Relaxed surfaces of BaZrO3 (Pm-3m)

Miller indices refer to the conventional cell with roughly a = 4.2 Å. A slab's termination, or an adsorbate's site, needn't be the most stable one. Unless it was free, the lattice is the bulk crystal's, which may come from another functional.

A (310) slab (16 Ba, 48 O and 16 Zr atoms), relaxed in r2SCAN with the first 24 atoms held:
80
Lattice="8.4101 0 0 0 13.2976 0 0 0 26.4381" pbc="T T F"
O 2.103 5.984 11.889
O 6.308 5.984 11.889
O 2.103 12.633 11.889
O 6.308 12.633 11.889
O 0 3.989 12.554
Zr 2.103 3.989 12.554
O 4.205 3.989 12.554
Zr 6.308 3.989 12.554
Ba 0 10.638 12.554
Ba 4.205 10.638 12.554
O 2.103 1.995 13.219
O 6.308 1.995 13.219
O 2.103 8.643 13.219
O 6.308 8.643 13.219
O 0 0 13.884
Zr 2.103 0 13.884
O 4.205 0 13.884
Zr 6.308 0 13.884
Ba 0 6.649 13.884
Ba 4.205 6.649 13.884
O 2.103 4.654 14.549
O 6.308 4.654 14.549
O 2.103 11.303 14.549
O 6.308 11.303 14.549
O 2.103 10.862 8.085
O 2.103 4.648 8.229
O 4.307 2.801 8.425
O 8.308 2.801 8.425
Zr 2.103 2.784 8.613
Zr 6.308 2.483 8.747
Ba 0.18 9.286 8.73
Ba 4.025 9.286 8.73
O 6.308 7.183 9.242
O 2.103 0.731 9.318
O 6.308 0.657 9.339
O 2.103 7.567 9.254
Ba 0.127 5.469 9.745
Ba 4.078 5.469 9.745
Zr 2.103 11.992 9.68
O 4.257 11.873 9.876
O 8.358 11.873 9.876
Zr 6.308 11.992 10.043
O 6.308 9.955 10.29
O 6.308 3.381 10.469
O 2.103 3.238 10.584
O 2.103 10.047 10.714
Zr 6.308 7.901 11.12
Ba 0.135 1.261 11.218
Ba 4.07 1.261 11.218
O 4.216 8.032 11.207
O 8.399 8.032 11.207
Zr 2.103 8.04 11.261
Ba 4.34 2.728 15.22
Ba 8.275 2.728 15.22
Zr 6.308 9.246 15.177
O 0.011 9.254 15.231
O 4.194 9.254 15.231
Zr 2.103 9.386 15.318
O 6.308 7.24 15.724
O 6.308 0.751 15.854
O 2.103 0.608 15.969
O 2.103 7.332 16.148
Zr 2.103 5.295 16.395
O 0.052 5.414 16.562
O 4.153 5.414 16.562
Ba 4.332 11.818 16.693
Ba 8.283 11.818 16.693
Zr 6.308 5.295 16.758
O 2.103 3.332 17.099
O 6.308 3.258 17.12
O 6.308 9.72 17.184
O 2.103 10.104 17.196
Zr 2.103 1.507 17.691
Ba 4.386 8.001 17.708
Ba 8.23 8.001 17.708
Zr 6.308 1.205 17.825
O 0.102 1.188 18.013
O 4.103 1.188 18.013
O 6.308 12.638 18.209
O 6.308 6.425 18.354
